Relaxed structures: Fd-3m NdMg2(110) on I-42d SiO2(100)

2 cells of NdMg2(110) on 3 of SiO2(100), with [001] along [011]; the film is strained by +3.3% and −2.2% in the plane and −0.1% along its normal. The learned potential PET-MAD placed the film on the substrate, for up to three pairs of terminations. DFT then relaxed up to 6 Å on each side of the interface, with the rest of the substrate held and the rest of the film rigid, and the same atoms of each slab alone.

The interface (32 Mg, 16 Nd, 96 O and 48 Si atoms), relaxed in r2SCAN+rVV10:
192
Lattice="4.8856 7.2981 0 -9.7713 7.2981 0 0 0 44.8" pbc="T T F"
O -0.798 0.757 6.728
O -5.683 8.055 6.728
O -0.798 8.055 6.728
O 1.068 2.741 7.402
O -3.818 10.039 7.402
O 1.068 10.039 7.402
Si -0.168 1.635 7.786
Si -5.054 8.933 7.786
Si -0.168 8.933 7.786
Si -2.716 3.279 8.365
Si 2.17 3.279 8.365
Si -2.716 10.577 8.365
O -1.26 2.753 8.515
O -6.145 10.051 8.515
O -1.26 10.051 8.515
O 0.542 1.015 9.164
O -3.023 4.591 9.185
O 1.863 4.591 9.185
O -4.343 8.313 9.164
O 0.542 8.313 9.164
O -3.023 11.889 9.185
O -6.028 6.358 9.842
O -1.142 6.358 9.842
O 3.744 6.358 9.842
Si -9.73 7.345 10.35
Si -4.845 7.345 10.35
Si 0.041 7.345 10.35
Si -7.282 5.525 10.395
Si -2.396 5.525 10.395
Si 2.49 5.525 10.395
O -8.48 6.47 10.885
O -3.594 6.47 10.885
O 1.292 6.47 10.885
O -0.528 0.913 11.59
O -1.917 4.554 11.583
O 2.968 4.554 11.583
O -5.414 8.211 11.59
O -0.528 8.211 11.59
O -1.917 11.852 11.583
O -3.664 2.737 12.289
O 1.221 2.737 12.289
O -3.664 10.035 12.289
Si 0 1.825 12.816
Si -2.443 3.649 12.816
Si 2.443 3.649 12.816
Si -4.886 9.123 12.816
Si 0 9.123 12.816
Si -2.443 10.947 12.816
O -1.221 2.737 13.343
O -6.107 10.035 13.343
O -1.221 10.035 13.343
O 0.527 0.912 14.037
O -2.97 4.561 14.037
O 1.916 4.561 14.037
O -4.358 8.21 14.037
O 0.527 8.21 14.037
O -2.97 11.859 14.037
O -6.107 6.386 14.732
O -1.221 6.386 14.732
O 3.664 6.386 14.732
Si 0 0 15.259
Si -7.328 5.474 15.259
Si -2.443 5.474 15.259
Si 2.443 5.474 15.259
Si -4.886 7.298 15.259
Si 0 7.298 15.259
O -8.55 6.386 15.786
O -3.664 6.386 15.786
O 1.221 6.386 15.786
O -0.527 0.912 16.48
O -1.916 4.561 16.48
O 2.97 4.561 16.48
O -5.413 8.21 16.48
O -0.527 8.21 16.48
O -1.916 11.859 16.48
O -3.664 2.737 17.174
O 1.221 2.737 17.174
O -3.664 10.035 17.174
Si 0 1.825 17.702
Si -2.443 3.649 17.702
Si 2.443 3.649 17.702
Si -4.886 9.123 17.702
Si 0 9.123 17.702
Si -2.443 10.947 17.702
O -1.221 2.737 18.229
O -6.107 10.035 18.229
O -1.221 10.035 18.229
O 0.527 0.912 18.923
O -2.97 4.561 18.923
O 1.916 4.561 18.923
O -4.358 8.21 18.923
O 0.527 8.21 18.923
O -2.97 11.859 18.923
O -6.107 6.386 19.617
O -1.221 6.386 19.617
O 3.664 6.386 19.617
Si 0 0 20.145
Si -7.328 5.474 20.145
Si -2.443 5.474 20.145
Si 2.443 5.474 20.145
Si -4.886 7.298 20.145
Si 0 7.298 20.145
O -3.667 6.377 20.684
O 1.232 6.402 20.666
O -3.672 13.676 20.673
O -0.516 0.946 21.342
O -1.84 4.545 21.321
O -5.407 8.253 21.338
O 2.804 4.471 21.361
O -0.477 8.253 21.354
O -1.895 11.886 21.376
O -3.572 10.005 22.028
O -3.615 2.816 22.1
O 1.299 2.479 22.493
Si -2.353 3.693 22.591
Si 0.068 9.15 22.583
Si -4.838 9.154 22.553
Si -2.386 10.944 22.59
Si -0.076 1.647 22.726
Si -7.321 10.903 22.677
O -5.976 10.149 23.109
O -1.149 10.063 23.118
O -1.198 2.722 23.163
O 0.008 0.461 23.837
O -2.735 4.728 23.758
O -4.43 8.242 23.802
O 0.584 8.228 23.799
O -2.912 11.811 23.843
O 2.057 4.613 23.873
O -6.581 6.801 24.431
O -1.652 7.082 24.542
Si -2.61 5.842 24.908
Si -7.38 5.527 25.032
Si -5.243 7.568 25.07
Si -0.199 7.672 25.143
Si 1.962 5.288 25.321
O -4.16 6.264 25.26
O 0.592 6.178 25.398
Si 4.68 7.289 25.406
O 3.231 6.323 25.591
O -3.966 13.313 25.647
O -1.663 12.128 26.235
O -2.214 5.174 26.337
O 1.686 4.221 26.527
Nd 1.046 2.015 27.428
Nd -4.37 5.252 27.409
Mg 0.272 8.914 27.54
Nd -0.307 5.369 27.579
Mg 2.987 7.409 27.597
Mg -2.168 10.745 27.564
Mg -4.416 12.738 27.625
Nd -5.123 9.066 27.753
Mg -2.124 2.689 28.993
Mg 2.831 4.532 29.064
Mg -2.115 8.083 29.093
Mg -7.05 6.446 29.182
Nd -3.857 10.847 30.434
Mg 0.335 3.577 30.55
Nd 4.556 7.216 30.54
Nd -0.26 10.841 30.534
Mg -2.145 5.355 30.588
Mg -4.559 7.17 30.56
Nd 1.008 7.185 30.589
Mg -7.012 9.086 30.596
Mg -2.103 2.639 32.067
Mg 2.777 4.458 32.109
Mg -6.991 6.302 32.136
Mg -2.107 8.093 32.092
Nd 0.972 1.713 33.644
Nd -3.913 5.362 33.644
Nd -0.322 5.389 33.641
Mg 2.772 7.2 33.601
Nd -5.208 9.038 33.641
Mg 0.326 9.02 33.602
Mg -2.114 10.849 33.601
Mg -4.559 12.669 33.602
Mg -2.134 2.636 35.146
Mg 2.787 4.46 35.144
Mg -7.02 6.285 35.146
Mg -2.098 8.109 35.144
Mg 0.324 3.551 36.706
Mg -2.124 5.371 36.747
Mg -4.561 7.2 36.706
Nd 1.018 7.174 36.659
Nd 4.516 7.215 36.655
Mg -7.009 9.02 36.747
Nd -3.868 10.824 36.659
Nd -0.37 10.864 36.655
Mg -2.24 2.525 38.165
Mg 2.892 4.562 38.162
Mg -7.126 6.174 38.165
Mg -1.993 8.211 38.162

The strained slab of Fd-3m NdMg2(110) alone (32 Mg and 16 Nd atoms), relaxed in r2SCAN+rVV10:
48
Lattice="4.8856 7.2981 0 -9.7713 7.2981 0 0 0 24" pbc="T T F"
Mg 2.696 7.197 6.779
Mg 0.254 9.02 6.766
Mg -2.189 10.845 6.781
Mg -4.632 12.67 6.765
Nd 0.866 1.633 6.908
Nd -4.018 5.282 6.908
Nd -0.362 5.459 6.904
Nd -5.244 9.112 6.909
Mg -2.153 2.685 8.101
Mg 2.659 4.411 8.101
Mg -7.038 6.334 8.101
Mg -2.225 8.059 8.101
Mg 0.254 3.549 9.722
Mg -2.188 5.373 9.749
Mg -4.631 7.197 9.722
Nd 0.922 7.185 9.681
Nd 4.474 7.212 9.68
Mg -7.075 9.022 9.749
Nd -3.965 10.832 9.679
Nd -0.411 10.861 9.68
Mg -2.195 2.635 11.213
Mg 2.704 4.465 11.211
Mg -7.081 6.284 11.213
Mg -2.181 8.113 11.211
Mg 2.701 7.2 12.73
Mg 0.256 9.02 12.731
Mg -2.184 10.849 12.73
Mg -4.63 12.669 12.731
Nd 0.902 1.713 12.772
Nd -3.984 5.362 12.772
Nd -0.393 5.389 12.77
Nd -5.279 9.038 12.77
Mg -2.205 2.636 14.275
Mg 2.717 4.46 14.273
Mg -7.091 6.285 14.275
Mg -2.169 8.109 14.273
Mg 0.254 3.551 15.834
Mg -4.632 7.2 15.834
Nd 0.947 7.174 15.788
Nd 4.445 7.215 15.784
Nd -3.938 10.824 15.788
Nd -0.44 10.864 15.784
Mg -2.194 5.371 15.876
Mg -7.08 9.02 15.876
Mg -2.311 2.525 17.294
Mg 2.822 4.562 17.29
Mg -7.196 6.174 17.294
Mg -2.064 8.211 17.29

The interface (32 Mg, 16 Nd, 96 O and 48 Si atoms), relaxed in r2SCAN+rVV10:
192
Lattice="4.8856 7.2981 0 -9.7713 7.2981 0 0 0 44.8" pbc="T T F"
O -0.798 0.757 7.265
O -5.683 8.055 7.265
O -0.798 8.055 7.265
O 1.068 2.741 7.939
O -3.818 10.039 7.939
O 1.068 10.039 7.939
Si -0.168 1.635 8.323
Si -5.054 8.933 8.323
Si -0.168 8.933 8.323
Si -2.716 3.279 8.903
Si 2.17 3.279 8.903
Si -2.716 10.577 8.903
O -1.26 2.753 9.052
O -6.145 10.051 9.052
O -1.26 10.051 9.052
O 0.542 1.015 9.701
O -3.023 4.591 9.723
O 1.863 4.591 9.723
O -4.343 8.313 9.701
O 0.542 8.313 9.701
O -3.023 11.889 9.723
O -6.028 6.358 10.38
O -1.142 6.358 10.38
O 3.744 6.358 10.38
Si -7.282 5.525 10.932
Si -2.396 5.525 10.932
Si 2.49 5.525 10.932
Si -9.73 7.345 10.887
Si -4.845 7.345 10.887
Si 0.041 7.345 10.887
O -8.48 6.47 11.422
O -3.594 6.47 11.422
O 1.292 6.47 11.422
O -0.528 0.913 12.128
O -1.917 4.554 12.12
O 2.968 4.554 12.12
O -5.414 8.211 12.128
O -0.528 8.211 12.128
O -1.917 11.852 12.12
O -3.664 2.737 12.826
O 1.221 2.737 12.826
O -3.664 10.035 12.826
Si 0 1.825 13.353
Si -2.443 3.649 13.353
Si 2.443 3.649 13.353
Si -4.886 9.123 13.353
Si 0 9.123 13.353
Si -2.443 10.947 13.353
O -1.221 2.737 13.881
O -6.107 10.035 13.881
O -1.221 10.035 13.881
O 0.527 0.912 14.575
O -2.97 4.561 14.575
O 1.916 4.561 14.575
O -4.358 8.21 14.575
O 0.527 8.21 14.575
O -2.97 11.859 14.575
O -6.107 6.386 15.269
O -1.221 6.386 15.269
O 3.664 6.386 15.269
Si 0 0 15.796
Si -7.328 5.474 15.796
Si -2.443 5.474 15.796
Si 2.443 5.474 15.796
Si -4.886 7.298 15.796
Si 0 7.298 15.796
O -8.55 6.386 16.323
O -3.664 6.386 16.323
O 1.221 6.386 16.323
O -0.527 0.912 17.018
O -1.916 4.561 17.018
O 2.97 4.561 17.018
O -5.413 8.21 17.018
O -0.527 8.21 17.018
O -1.916 11.859 17.018
O -3.664 2.737 17.712
O 1.221 2.737 17.712
O -3.664 10.035 17.712
Si 0 1.825 18.239
Si -2.443 3.649 18.239
Si 2.443 3.649 18.239
Si -4.886 9.123 18.239
Si 0 9.123 18.239
Si -2.443 10.947 18.239
O -1.221 2.737 18.766
O -6.107 10.035 18.766
O -1.221 10.035 18.766
O 0.527 0.912 19.46
O -2.97 4.561 19.46
O 1.916 4.561 19.46
O -4.358 8.21 19.46
O 0.527 8.21 19.46
O -2.97 11.859 19.46
O -6.107 6.386 20.155
O -1.221 6.386 20.155
O 3.664 6.386 20.155
Si 0 0 20.682
Si -7.328 5.474 20.682
Si -2.443 5.474 20.682
Si 2.443 5.474 20.682
Si -4.886 7.298 20.682
Si 0 7.298 20.682
O -8.548 6.393 21.213
O -3.665 6.384 21.214
O 1.214 6.37 21.209
O -0.561 0.965 21.835
O -1.882 4.573 21.902
O 2.997 4.56 21.892
O -5.436 8.189 21.914
O -0.461 8.234 21.922
O -1.96 11.836 21.905
O 1.336 2.648 22.564
O -3.568 9.841 22.604
O -3.569 2.742 22.668
Si 0.078 1.767 23.076
Si -2.321 3.643 23.144
Si -7.275 10.924 23.102
Si -2.44 10.879 23.111
Si -4.866 9.051 23.153
Si 0.068 9.135 23.161
O -1.074 2.751 23.649
O -6.012 10.082 23.676
O -1.14 10.097 23.658
O -9.201 8.007 24.181
O 1.944 4.493 24.34
O -3.108 11.716 24.324
O -2.761 4.565 24.4
O -4.502 8.147 24.433
O 0.55 8.26 24.421
O -6.475 6.481 24.902
O 3.373 6.658 24.94
O -1.521 6.865 25.092
Si 2.37 5.536 25.508
Si -2.533 5.69 25.521
Si -2.697 12.748 25.495
Si -0.186 0.162 25.554
Si -5.3 7.386 25.676
Si -0.131 7.597 25.767
O -4.063 6.175 25.966
O 0.918 6.2 25.965
O -4.053 13.469 26.081
O 3.088 4.731 26.737
Mg -6.29 9.997 26.706
O -2.042 12.034 26.792
O -2.034 5.138 26.967
Mg -4.987 4.522 27.053
Mg 0.201 2.002 27.312
Mg -0.08 5.222 27.405
Mg -5.186 12.796 28.085
Mg -0.225 8.927 28.253
Nd -3.18 7.144 28.385
Nd -6.903 7.306 28.446
Mg -2.646 10.879 28.387
Nd -2.295 3.582 28.838
Mg 2.28 7.409 28.834
Nd 1.927 3.747 29.209
Mg -4.942 9.876 29.901
Mg -5.143 4.61 30.04
Mg -0.101 0.942 30.078
Mg -0.169 6.352 30.124
Nd -1.916 9.134 31.401
Nd -3.376 12.666 31.441
Mg -5.025 7.295 31.529
Mg -2.635 5.491 31.603
Mg -0.219 3.621 31.731
Nd 2.985 5.583 31.655
Mg -7.456 8.979 31.696
Nd 1.577 9.058 31.68
Mg -0.169 0.887 33.082
Mg -5.055 4.536 33.082
Mg -0.175 6.361 33.08
Mg -5.06 10.01 33.08
Mg 2.268 7.27 34.599
Mg -0.172 9.098 34.583
Mg -2.617 10.919 34.599
Mg -5.058 12.747 34.583
Nd -2.007 3.56 34.699
Nd 1.658 3.685 34.696
Nd -6.893 7.209 34.699
Nd -3.227 7.334 34.696
Mg -0.232 0.84 36.222
Mg -5.117 4.489 36.222
Mg -0.114 6.401 36.219
Mg -5 10.05 36.219
Nd 2.933 5.361 37.498
Nd -1.953 9.01 37.498
Nd 1.602 9.177 37.498
Nd -3.283 12.826 37.498
Mg -0.179 3.622 37.569
Mg -2.617 5.451 37.584
Mg -5.065 7.271 37.569
Mg -7.503 9.1 37.584

The strained slab of Fd-3m NdMg2(110) alone (32 Mg and 16 Nd atoms), relaxed in r2SCAN+rVV10:
48
Lattice="4.8856 7.2981 0 -9.7713 7.2981 0 0 0 24" pbc="T T F"
Mg 0.178 1.171 6.796
Mg -4.707 4.819 6.796
Mg -0.331 6.187 6.796
Mg -5.217 9.837 6.796
Mg 2.367 7.328 8.144
Mg -0.075 9.153 8.105
Mg -2.519 10.977 8.145
Mg -4.962 12.802 8.105
Nd -1.865 3.589 8.438
Nd 1.712 3.769 8.438
Nd -6.75 7.238 8.436
Nd -3.174 7.418 8.437
Mg -0.086 0.924 9.771
Mg -4.971 4.574 9.771
Mg -0.066 6.435 9.771
Mg -4.952 10.084 9.771
Nd 3.071 5.528 11.233
Nd 1.665 9.131 11.233
Nd -1.815 9.177 11.233
Nd -3.221 12.779 11.234
Mg -2.518 5.504 11.318
Mg -7.404 9.153 11.318
Mg -0.076 3.679 11.369
Mg -4.962 7.328 11.369
Mg -0.072 0.943 12.794
Mg -4.957 4.592 12.794
Mg -0.077 6.417 12.792
Mg -4.963 10.066 12.792
Mg 2.365 7.326 14.31
Mg -0.075 9.154 14.294
Mg -2.52 10.975 14.31
Mg -4.961 12.803 14.294
Nd -1.91 3.616 14.41
Nd 1.756 3.741 14.407
Nd -6.796 7.265 14.41
Nd -3.13 7.39 14.407
Mg -0.134 0.896 15.934
Mg -5.02 4.545 15.934
Mg -0.017 6.457 15.931
Mg -4.902 10.106 15.931
Nd 3.03 5.417 17.21
Nd -1.856 9.066 17.21
Nd 1.7 9.233 17.209
Nd -3.186 12.882 17.209
Mg -0.082 3.678 17.281
Mg -2.52 5.507 17.296
Mg -4.968 7.327 17.281
Mg -7.405 9.156 17.296

The interface (32 Mg, 16 Nd, 96 O and 48 Si atoms), relaxed in r2SCAN+rVV10:
192
Lattice="4.8856 7.2981 0 -9.7713 7.2981 0 0 0 44.8" pbc="T T F"
O -0.798 0.757 6.558
O -5.683 8.055 6.558
O -0.798 8.055 6.558
O 1.068 2.741 7.232
O -3.818 10.039 7.232
O 1.068 10.039 7.232
Si -0.168 1.635 7.617
Si -5.054 8.933 7.617
Si -0.168 8.933 7.617
Si -2.716 3.279 8.196
Si 2.17 3.279 8.196
Si -2.716 10.577 8.196
O -1.26 2.753 8.345
O -6.145 10.051 8.345
O -1.26 10.051 8.345
O 0.542 1.015 8.994
O -3.023 4.591 9.016
O 1.863 4.591 9.016
O -4.343 8.313 8.994
O 0.542 8.313 8.994
O -3.023 11.889 9.016
O -6.028 6.358 9.673
O -1.142 6.358 9.673
O 3.744 6.358 9.673
Si -7.282 5.525 10.225
Si -2.396 5.525 10.225
Si 2.49 5.525 10.225
Si -9.73 7.345 10.18
Si -4.845 7.345 10.18
Si 0.041 7.345 10.18
O -8.48 6.47 10.716
O -3.594 6.47 10.716
O 1.292 6.47 10.716
O -0.528 0.913 11.421
O -1.917 4.554 11.413
O 2.968 4.554 11.413
O -5.414 8.211 11.421
O -0.528 8.211 11.421
O -1.917 11.852 11.413
O -3.664 2.737 12.119
O 1.221 2.737 12.119
O -3.664 10.035 12.119
Si 0 1.825 12.646
Si -2.443 3.649 12.646
Si 2.443 3.649 12.646
Si -4.886 9.123 12.646
Si 0 9.123 12.646
Si -2.443 10.947 12.646
O -1.221 2.737 13.174
O -6.107 10.035 13.174
O -1.221 10.035 13.174
O 0.527 0.912 13.868
O -2.97 4.561 13.868
O 1.916 4.561 13.868
O -4.358 8.21 13.868
O 0.527 8.21 13.868
O -2.97 11.859 13.868
O -6.107 6.386 14.562
O -1.221 6.386 14.562
O 3.664 6.386 14.562
Si 0 0 15.089
Si -7.328 5.474 15.089
Si -2.443 5.474 15.089
Si 2.443 5.474 15.089
Si -4.886 7.298 15.089
Si 0 7.298 15.089
O -8.55 6.386 15.616
O -3.664 6.386 15.616
O 1.221 6.386 15.616
O -0.527 0.912 16.311
O -1.916 4.561 16.311
O 2.97 4.561 16.311
O -5.413 8.21 16.311
O -0.527 8.21 16.311
O -1.916 11.859 16.311
O -3.664 2.737 17.005
O 1.221 2.737 17.005
O -3.664 10.035 17.005
Si 0 1.825 17.532
Si -2.443 3.649 17.532
Si 2.443 3.649 17.532
Si -4.886 9.123 17.532
Si 0 9.123 17.532
Si -2.443 10.947 17.532
O -1.221 2.737 18.059
O -6.107 10.035 18.059
O -1.221 10.035 18.059
O 0.527 0.912 18.753
O -2.97 4.561 18.753
O 1.916 4.561 18.753
O -4.358 8.21 18.753
O 0.527 8.21 18.753
O -2.97 11.859 18.753
O -6.107 6.386 19.448
O -1.221 6.386 19.448
O 3.664 6.386 19.448
Si 0 0 19.975
Si -7.328 5.474 19.975
Si -2.443 5.474 19.975
Si 2.443 5.474 19.975
Si -4.886 7.298 19.975
Si 0 7.298 19.975
O -3.664 6.384 20.504
O 1.222 6.39 20.486
O -3.667 13.675 20.512
O -1.839 11.849 21.148
O -0.544 0.903 21.179
O -1.92 4.546 21.197
O 2.88 4.587 21.243
O -5.39 8.235 21.198
O -0.499 8.199 21.22
O -3.55 9.994 21.824
O 1.377 2.519 21.941
O 1.354 9.902 21.939
Si 0.075 1.701 22.431
Si -2.327 3.566 22.414
Si -4.832 9.182 22.386
Si -2.346 10.921 22.356
Si 0.073 9.063 22.464
Si -7.327 10.915 22.454
O -1.05 2.732 22.928
O -1.112 10.069 22.945
O -5.977 10.185 22.915
O -2.889 11.868 23.544
O 0.431 0.681 23.627
O -2.784 4.373 23.719
O 1.796 4.384 23.731
O 0.486 8.181 23.742
O -4.392 8.367 23.692
O -1.552 6.68 24.246
O 3.341 6.376 24.313
O -6.564 6.905 24.308
Si -7.417 5.587 24.725
Si -2.657 5.622 24.714
O -4.215 6.133 24.776
Si 2.145 5.451 24.9
Si 4.63 7.221 24.926
Si -5.131 7.557 24.914
Si -0.314 7.509 25.045
O 0.771 6.221 25.402
O -3.949 13.402 25.377
O -1.767 12.159 25.976
O 2.579 4.812 26.34
O -2.462 5.181 26.273
Mg 0.115 2.062 26.416
Mg -4.713 5.286 26.529
Nd -1.421 9.955 27.009
Mg 0.652 5.049 27.377
Mg -4.545 8.462 27.502
Mg -6.853 10.431 27.453
Nd -7.447 6.746 27.63
Mg -2.042 6.67 27.671
Nd 3.605 6.672 27.812
Nd -2.589 3.349 27.863
Mg 0.497 7.691 29.079
Mg -4.411 11.271 29.093
Mg 0.509 2.264 29.175
Mg -4.482 5.917 29.283
Nd -2.635 8.587 30.489
Nd -1.24 4.94 30.592
Nd -6.26 8.695 30.599
Mg 0.375 10.374 30.644
Mg -2.024 12.186 30.617
Nd 2.243 5.038 30.727
Mg 2.893 8.619 30.656
Mg -4.38 14.06 30.675
Mg 0.421 2.203 32.154
Mg -4.465 5.852 32.154
Mg 0.427 7.676 32.152
Mg -4.459 11.325 32.152
Mg 0.423 4.924 33.687
Nd 3.519 6.742 33.712
Mg -2.031 6.75 33.693
Mg -4.463 8.573 33.687
Mg -6.917 10.399 33.693
Nd -1.367 10.391 33.712
Nd -2.642 3.156 33.783
Nd -7.527 6.805 33.783
Mg 0.387 7.622 35.203
Mg -4.499 11.271 35.203
Mg 0.442 2.201 35.333
Mg -4.443 5.85 35.333
Nd -1.378 4.883 36.663
Nd 2.171 4.945 36.733
Nd -6.264 8.532 36.663
Nd -2.715 8.594 36.733
Mg 0.376 10.305 36.749
Mg -4.51 13.954 36.749
Mg 2.838 8.522 36.764
Mg -2.047 12.171 36.764
Mg 0.276 7.495 38.195
Mg -4.61 11.144 38.195

The strained slab of Fd-3m NdMg2(110) alone (32 Mg and 16 Nd atoms), relaxed in r2SCAN+rVV10:
48
Lattice="4.8856 7.2981 0 -9.7713 7.2981 0 0 0 25.6" pbc="T T F"
Mg 0.333 2.06 6.832
Mg -4.551 5.709 6.832
Mg 0.443 4.902 8.219
Mg -1.977 6.768 8.226
Mg -4.442 8.551 8.218
Mg -6.863 10.417 8.225
Nd -2.612 3.19 8.341
Nd -7.495 6.84 8.34
Nd 3.5 6.735 8.444
Nd -1.384 10.384 8.445
Mg 0.449 7.691 9.691
Mg -4.437 11.34 9.69
Mg 0.45 2.172 9.799
Mg -4.435 5.822 9.799
Nd -1.331 4.891 11.231
Nd 2.236 4.991 11.239
Nd -6.218 8.54 11.23
Nd -2.649 8.64 11.238
Mg 2.875 8.6 11.289
Mg 0.455 10.414 11.315
Mg -2.01 12.249 11.289
Mg -4.431 14.063 11.314
Mg 0.443 2.22 12.789
Mg -4.442 5.869 12.789
Mg 0.449 7.694 12.787
Mg -4.437 11.343 12.787
Mg 0.445 4.942 14.322
Mg -2.009 6.767 14.328
Nd 3.542 6.759 14.347
Mg -4.441 8.591 14.322
Mg -6.895 10.417 14.328
Nd -1.344 10.408 14.347
Nd -2.619 3.173 14.418
Nd -7.505 6.822 14.418
Mg 0.409 7.64 15.838
Mg -4.476 11.289 15.838
Mg 0.465 2.219 15.968
Mg -4.421 5.868 15.968
Nd -1.356 4.901 17.298
Nd -6.241 8.55 17.298
Nd 2.193 4.963 17.367
Mg 2.861 8.54 17.399
Nd -2.692 8.612 17.367
Mg 0.398 10.323 17.384
Mg -2.025 12.189 17.399
Mg -4.488 13.972 17.384
Mg 0.298 7.513 18.83
Mg -4.588 11.162 18.83
